Relaxed structures: amorphous N34Ti33Zr33

A learned potential made each cell by melting and quenching, and DFT then relaxed it at 0 K.

A cell of the glass, with its volume free (N34Ti33Zr33), relaxed in r2SCAN:
100
Lattice="11.328 0 0 0 11.328 0 0 0 11.328" pbc="T T T"
Ti 8.442 3.677 0.09
Zr 3.033 3.709 0.169
N 2.566 8.744 0.383
Ti 8.705 0.858 0.547
Zr 3.753 7.028 1.013
Ti 6.205 10.376 0.996
N 11.241 7.206 1.109
N 1.609 1.925 1.229
N 7.132 8.655 1.254
Zr 7.734 6.553 1.384
Zr 3.443 0.437 1.45
N 7.121 4.239 1.459
N 9.888 1.991 1.673
Zr 0.167 0.113 1.839
Zr 1.066 5.426 1.814
N 7.479 0.242 2.008
Zr 6.351 2.198 1.974
N 3.337 5.072 1.968
Zr 1.288 8.615 2.182
N 4.888 10.247 2.427
Ti 8.419 9.557 2.507
Zr 5.46 5.002 2.62
Ti 10.046 7.192 2.857
Ti 5.594 8.294 2.869
Zr 0.135 2.837 3.043
Zr 8.859 4.294 3.045
Zr 3.139 3.05 3.145
Ti 8.928 1.051 3.355
N 3.098 8.106 3.591
N 1.455 4.464 3.749
N 1.008 10.239 3.745
N 3.263 0.977 3.763
Ti 2.892 6.116 3.814
Ti 6.409 11.138 3.855
N 5.24 3.222 3.974
Zr 3.484 10.225 4.029
N 5.174 6.447 4.172
Ti 7.299 6.648 4.297
N 8.381 10.657 4.303
N 9.306 6.051 4.511
Ti 10.379 10.081 4.502
Ti 11.241 5.473 4.618
Ti 7.026 2.556 4.918
Zr 1.275 0.729 5.047
Ti 7.636 9.016 5.246
Ti 4.901 4.788 5.387
Zr 1.435 8.565 5.395
Ti 4.333 7.703 5.469
Zr 4.247 1.83 5.627
N 6.328 0.79 5.746
Zr 1.787 3.593 5.728
Zr 10.019 2.469 5.806
Ti 9.954 7.578 5.921
Zr 8.317 5.06 6.213
N 3.449 9.551 6.157
N 9.528 9.533 6.327
Ti 5.363 10.314 6.397
Ti 8.248 11.241 6.385
N 3.917 3.919 6.808
N 2.33 1.703 6.884
Zr 2.292 5.932 6.913
N 7.047 9.434 7.176
N 4.331 6.819 7.266
Ti 11.208 10.231 7.405
Zr 6.376 7.293 7.572
Ti 6.217 1.275 7.717
Zr 10.615 4.824 7.716
N 9.271 6.75 7.727
Zr 3.024 8.484 8.032
Ti 0.627 1.943 8.064
Zr 5.913 4.042 8.089
Ti 8.843 8.769 8.106
Zr 3.085 0.101 8.171
N 8.065 0.617 8.471
Ti 3.135 3.072 8.467
Ti 11.318 7.562 8.632
Zr 8.669 2.686 8.722
N 0.784 0.21 8.911
N 1.916 6.769 8.965
Zr 6.713 10.378 9.136
N 10.443 9.367 9.216
Ti 9.852 0.073 9.348
Ti 8.316 5.789 9.304
Zr 3.996 5.973 9.408
N 6.234 5.959 9.353
Ti 1.13 4.95 9.481
N 1.468 3.028 9.77
N 4.544 3.801 9.852
N 9.766 4.321 9.873
Zr 4.989 1.611 10.357
Zr 1.132 9.948 10.381
N 3.229 11.301 10.533
Ti 1.749 1.239 10.557
Ti 4.036 9.545 10.55
Zr 6.34 7.759 10.7
Ti 1.408 7.217 10.911
Ti 6.089 4.676 10.984
Ti 10.263 5.787 11.248
Zr 11.036 2.896 11.259
Zr 9.863 8.668 11.307

A cell of the glass, with its volume free (N34Ti33Zr33), relaxed in r2SCAN:
100
Lattice="11.368 0 0 0 11.368 0 0 0 11.368" pbc="T T T"
Zr 1.462 2.704 0.304
Zr 10.33 4.834 0.309
Ti 4.502 1.242 0.368
N 8.064 6.308 0.407
Ti 6.482 7.896 0.501
N 1.517 9.633 0.479
N 8.349 3.649 0.701
Ti 9.512 7.618 1.009
N 11.288 6.647 1.192
Ti 4.093 6.679 1.22
Zr 3.523 9.717 1.439
Ti 1.633 5.492 1.48
Ti 8.683 10.925 1.603
Zr 9.848 2.345 1.859
Zr 4.298 3.618 1.858
Ti 1.079 8.194 1.88
Zr 0.598 11.192 1.854
Zr 6.965 2.331 1.951
N 5.916 7.023 2.247
N 5.002 1.488 2.429
Zr 8.004 5.364 2.378
Ti 5.959 10.996 2.693
N 10.137 0.356 2.872
Ti 0.813 3.334 3.023
Ti 7.314 8.334 2.979
N 9.001 7.291 3.118
Zr 2.956 1.13 3.201
Ti 4.626 8.358 3.323
N 8.452 3.041 3.408
Zr 10.928 6.163 3.412
N 7.881 10.247 3.382
Zr 10.057 9.305 3.625
N 1.493 5.097 3.678
Ti 5.299 5.767 3.676
N 0.674 7.943 4.001
Zr 8.486 0.944 4.388
Ti 3.048 4.054 4.393
Ti 2.483 6.783 4.366
Ti 1.689 9.565 4.428
Ti 0.122 1.184 4.473
N 1.749 2.448 4.598
Ti 9.8 3.731 4.722
Zr 7.095 3.993 4.801
Zr 5.454 1.596 4.854
N 3.396 8.57 5.03
Ti 4.239 10.395 5.128
N 3.967 5.623 5.315
Zr 8.478 6.879 5.436
Zr 7.123 9.829 5.41
N 10.42 5.603 5.498
Ti 0.79 4.292 5.818
Ti 5.06 7.391 5.766
N 9.614 8.731 5.782
Ti 10.665 10.429 6.044
N 7.086 0.562 6.212
Zr 0.316 7.296 6.309
N 0.585 0.61 6.446
Zr 2.54 1.689 6.403
Ti 4.838 4.018 6.383
N 5.33 9.485 6.608
Ti 10.593 1.911 7.143
N 4.836 2.145 7.09
Zr 7.307 2.486 7.322
Zr 2.917 5.684 7.426
Zr 3.398 8.812 7.504
Zr 9.818 5.211 7.608
Zr 5.373 0.098 7.656
N 4.889 6.868 7.716
Zr 8.544 11.182 7.698
N 0.729 5.432 7.758
N 8.146 6.72 7.772
Zr 9.662 8.448 7.997
Ti 6.703 5.264 8.133
Zr 6.585 8.332 8.084
Zr 0.986 10.611 8.128
N 8.968 1.657 8.657
Ti 0.625 3.798 8.997
Zr 4.706 2.815 9.191
N 2.925 10.025 9.222
N 6.832 3.35 9.386
Ti 8.972 3.364 9.647
Zr 0.342 6.703 9.727
Ti 4.821 6.899 9.726
N 5.099 0.795 9.85
Ti 8.436 6.695 9.882
Zr 10.58 0.932 10.028
Zr 7.269 1.127 10.285
N 9.831 8.136 10.295
Ti 8.265 9.53 10.291
Zr 4.958 10.015 10.25
Ti 2.505 8.396 10.496
Ti 3.12 4.893 10.625
Ti 2.156 11.17 10.665
N 10.736 2.877 10.766
N 1.141 4.832 10.805
Ti 11.033 9.584 10.957
Zr 6.633 4.664 11.133
N 9.185 11.037 11.077
N 3.707 3.048 11.172
N 4.416 8.209 11.317

A cell of the glass, with its volume free (N34Ti33Zr33), relaxed in r2SCAN:
100
Lattice="11.3482 0 0 0 11.3482 0 0 0 11.3482" pbc="T T T"
Zr 11.089 7.586 0.071
Ti 1.709 5.149 0.293
Ti 3.76 10.478 0.347
N 11.331 9.818 0.414
Zr 8.673 1.39 0.505
N 3.63 8.441 0.603
N 9.488 3.438 0.719
Ti 6.6 10.499 0.77
Ti 0.76 0.323 0.957
Zr 8.213 7.582 1.065
Ti 6.016 5.749 1.337
Ti 10.25 5.183 1.425
Ti 3.591 6.519 1.39
N 8.382 9.987 1.39
Ti 2.235 2.58 1.603
N 5.832 3.711 1.639
Zr 1.69 8.872 1.826
Ti 5.372 1.642 1.924
Ti 10.199 9.861 2.044
N 4.918 10.947 2.003
Ti 10.865 2.643 2.212
Zr 7.849 3.79 2.294
Zr 4.837 8.751 2.561
N 8.99 5.752 2.822
Ti 3.175 0.107 3.011
N 3.553 2.109 3.083
Zr 1.449 5.601 3.136
N 2.762 7.473 3.139
Zr 4.427 4.079 3.264
Ti 7.814 9.335 3.267
Ti 10.13 7.396 3.398
N 11.247 9.264 3.584
Zr 8.612 1.024 3.673
Zr 0.419 0.115 3.843
Ti 5.881 10.991 3.841
N 10.788 2.173 4.108
Zr 7.341 6.367 4.208
Zr 10.093 4.441 4.481
Zr 4.163 6.765 4.704
Ti 4.498 1.618 4.849
Zr 1.678 2.581 4.802
N 0.002 6.406 4.78
N 8.67 8.066 4.778
Zr 1.298 8.289 4.82
N 5.608 4.948 4.944
N 7.627 10.665 4.892
N 2.647 0.702 5.381
Zr 7.116 3.315 5.41
Zr 9.756 9.888 5.366
Zr 3.801 10.203 5.737
N 8.404 5.306 5.843
N 5.941 7.295 5.853
Ti 6.821 8.964 5.932
Zr 9.959 1.798 6.085
Ti 4.282 4.171 6.223
Zr 1.486 5.543 6.247
Ti 9.882 7.013 6.169
N 2.937 7.74 6.192
N 5.297 2.402 6.536
Zr 6.554 0.47 6.673
N 11.298 8.985 6.668
Ti 6.496 5.709 6.902
Zr 1.098 11.25 6.918
N 8.018 2.412 7.196
N 5.552 9.708 7.341
Ti 3.608 1.708 7.527
Ti 1.688 8.348 7.649
Zr 9.007 4.421 7.683
Zr 4.63 7.627 7.651
Ti 0.557 2.883 7.764
N 10.788 1.05 7.903
N 4.71 5.162 7.903
N 9.713 6.797 8.116
Ti 6.095 3.296 8.28
Ti 10.405 8.799 8.442
N 7.248 5.067 8.745
Zr 3.856 10.334 8.726
Zr 8.659 1.134 8.833
Zr 2.914 4.378 8.996
Zr 0.102 5.947 8.96
Ti 6.864 9.908 9.011
N 4.248 2.561 9.304
Zr 8.018 7.197 9.312
N 0.693 8.01 9.407
Ti 11.254 0.528 9.675
Ti 5.389 5.784 9.742
Zr 5.689 1.058 10.078
Ti 2.548 1.44 10.176
Ti 1.19 9.823 10.183
Ti 2.658 7.532 10.273
N 5.316 10.219 10.407
N 7.694 11.306 10.396
Zr 11.298 3.209 10.667
Zr 7.941 4.38 10.718
N 3.527 5.68 10.757
Ti 9.261 10.009 10.802
N 2.2 3.267 11.02
Ti 5.467 8.265 10.953
N 6.795 6.581 11.055
Zr 4.452 3.623 11.318

A cell of the glass, with its volume free (N34Ti33Zr33), relaxed in r2SCAN:
100
Lattice="11.3532 0 0 0 11.3532 0 0 0 11.3532" pbc="T T T"
Zr 7.195 9.865 0.097
N 9.381 10.927 0.168
Ti 0.63 3.331 0.423
Ti 9.819 9.014 0.409
N 0.353 9.008 0.593
N 10.037 3.885 0.695
Ti 7.946 4.081 0.666
Zr 4.897 8.341 0.69
Zr 6.298 1.356 0.807
N 5.321 10.518 0.883
Ti 2.216 8.537 1.039
N 6.117 3.722 1.334
Ti 7.86 7.036 1.536
N 8.303 1.939 1.633
Zr 5.129 5.716 1.65
N 0.224 1.89 1.702
N 3.425 7.073 1.727
Zr 0.428 11.156 1.743
Ti 8.792 0.03 1.964
Ti 10.256 5.478 1.961
Zr 3.582 0.002 2.057
N 9.766 7.404 2.281
Ti 4.644 3.019 2.419
Ti 9.962 2.792 2.56
Ti 2.159 5.715 2.569
N 1.942 9.748 2.714
N 5.353 1.113 2.812
Zr 0.328 8.16 3.062
Ti 8.847 9.001 3.105
Zr 6.078 10.271 3.145
Zr 1.625 2.445 3.342
Zr 7.375 4.571 3.428
Zr 3.611 8.427 3.644
N 9.606 4.621 3.709
Zr 7.258 1.634 3.768
Ti 6.47 7.171 3.94
N 8.112 10.792 3.957
N 4.003 10.694 4.138
N 5.749 3.243 4.33
N 2.135 4.708 4.429
Ti 9.333 6.683 4.4
Ti 0.117 4.654 4.529
Ti 1.949 10.88 4.483
Zr 10.191 11.206 4.615
Zr 4.317 1.518 4.833
Zr 4.378 4.931 4.782
N 5.653 8.785 4.811
N 2.269 1.639 5.433
Zr 9.352 3.093 5.389
Zr 1.939 6.721 5.51
Zr 7.84 9.032 5.778
Ti 4.841 10.281 5.942
Ti 10.93 8.385 6.046
N 0.716 10.765 6.07
Ti 0.447 1.658 6.205
Ti 2.212 3.631 6.169
Ti 4.829 7.687 6.348
N 9.816 1.108 6.416
N 9.235 7.31 6.45
Zr 6.347 3.253 6.526
Zr 7.71 0.477 6.64
N 11.33 3.578 6.646
N 4.095 3.671 6.635
Zr 7.315 6.243 6.878
Ti 2.134 9.214 6.927
N 8.417 4.174 7.02
Zr 10.26 5.451 7.202
Zr 2.737 0.358 7.465
N 4.076 9.39 7.609
Ti 10.723 10.833 7.576
N 8.522 9.99 7.789
N 0.131 8.883 7.952
Ti 9.98 2.321 8.111
Ti 4.75 5.226 8.108
N 5.613 7.091 8.168
Ti 1.074 7.071 8.282
Zr 6.358 9.336 8.389
Ti 3.572 2.927 8.58
Ti 0.861 3.898 8.646
Zr 9.461 8.187 8.648
N 5.661 3.395 8.737
Zr 5.968 1.263 9.089
Zr 7.788 3.908 9.082
Zr 3.721 7.863 9.187
N 10.468 0.737 9.282
N 3.626 1.021 9.373
Ti 0.992 1.349 9.467
Ti 8.755 11.03 9.456
Zr 1.007 9.586 9.864
Zr 6.779 6.68 10.082
N 1.966 3.106 10.173
Ti 9.985 5.033 10.336
Ti 4.199 10.796 10.529
N 4.77 6.011 10.582
Ti 5.406 3.921 10.706
Zr 2.813 5.088 10.702
N 3.112 9.166 10.789
Zr 9.673 1.81 11.107
Zr 0.363 6.865 11.069
Ti 3.373 2.052 11.172

A cell of the glass, with its volume free (N34Ti33Zr33), relaxed in r2SCAN:
100
Lattice="11.3528 0 0 0 11.3528 0 0 0 11.3528" pbc="T T T"
N 1.03 5.026 0.022
N 1.957 8.435 0.028
N 4.772 4.091 0.072
Zr 5.369 6.165 0.13
Ti 3.848 2.172 0.224
Zr 9.007 8.369 0.164
Zr 5.65 9.296 0.15
N 4.581 0.054 0.296
Ti 9.355 2.371 0.433
Ti 2.97 4.907 0.829
Ti 8.416 5.234 0.923
Zr 0.288 6.845 1.012
Ti 6.26 0.933 1.15
Ti 10.001 10.96 1.308
N 8.231 0.511 1.35
N 2.354 3.082 1.444
N 10.046 4.186 1.369
Ti 3.174 7.713 1.35
N 5.198 7.598 1.738
Ti 1.273 1.286 1.787
N 9.355 7.036 1.8
Zr 1.163 9.673 1.854
Zr 6.038 3.821 2.061
N 4.917 1.942 2.289
Zr 0.681 4.223 2.289
N 2.236 6.122 2.278
Ti 7.092 7.092 2.416
Zr 3.875 11.336 2.501
Ti 7.199 10.014 2.688
N 7.828 4.99 2.826
Ti 3.407 2.91 3.173
Zr 9.417 3.133 3.236
Zr 9.838 8.706 3.223
Ti 4.794 8.822 3.236
N 1.86 11.175 3.247
Ti 8.107 0.88 3.323
N 0.271 2.331 3.324
Ti 9.667 5.871 3.33
Zr 4.325 6.038 3.452
Zr 11.234 0.253 4.138
N 4.836 3.964 4.12
Zr 1.273 6.888 4.136
N 7.443 2.612 4.172
Ti 5.554 1.996 4.569
Ti 2.274 9.718 4.648
N 10.38 7.126 4.735
Zr 6.858 4.798 4.811
Ti 6.383 7.932 5.012
Ti 5.345 10.608 5.058
Ti 0.797 2.88 5.169
N 5.206 6.219 5.626
Zr 8.419 10.356 5.662
Ti 2.834 0.892 5.869
Ti 8.536 7.138 5.932
N 1.102 10.828 5.909
Zr 3.553 4.54 6.005
Zr 10.531 5.178 5.998
Zr 8.681 2.355 6.052
N 1.771 8.144 6.086
Zr 11.043 8.804 6.071
N 5.017 0.836 6.293
Zr 3.864 7.871 6.327
N 6.016 9.519 6.556
N 1.752 2.147 6.918
Ti 11.199 0.681 6.963
N 9.002 8.761 7.051
N 9.151 0.567 7.203
Ti 6.958 0.449 7.439
Zr 5.397 2.622 7.526
Ti 5.66 5.997 7.577
Zr 1.397 6.567 7.65
Ti 4.5 10.689 7.737
Zr 1.893 9.903 7.77
N 3.523 6.181 7.921
N 7.588 6.719 7.882
Zr 8.288 4.605 7.981
N 7.479 2.571 8.063
Zr 0.405 3.328 8.089
N 10.755 5.313 8.229
Ti 6.79 8.657 8.172
Zr 9.734 7.213 8.465
Zr 9.434 10.255 8.557
Ti 2.67 1.576 8.793
Ti 9.151 1.884 8.951
Zr 3.727 4.435 9.367
N 4.552 2.312 9.501
Zr 3.566 7.884 9.603
N 5.766 7.707 9.824
Ti 5.42 0.494 9.855
Ti 7.398 6.593 9.907
N 10.751 2.688 10.143
Zr 0.377 8.964 10.156
Zr 0.06 0.589 10.289
Zr 6.604 3.288 10.318
Zr 10.461 4.822 10.349
N 9.874 10.269 10.713
Ti 8.122 0.018 10.757
N 2.083 1.21 10.855
Ti 1.28 3.088 10.901
Ti 2.842 10.679 10.94
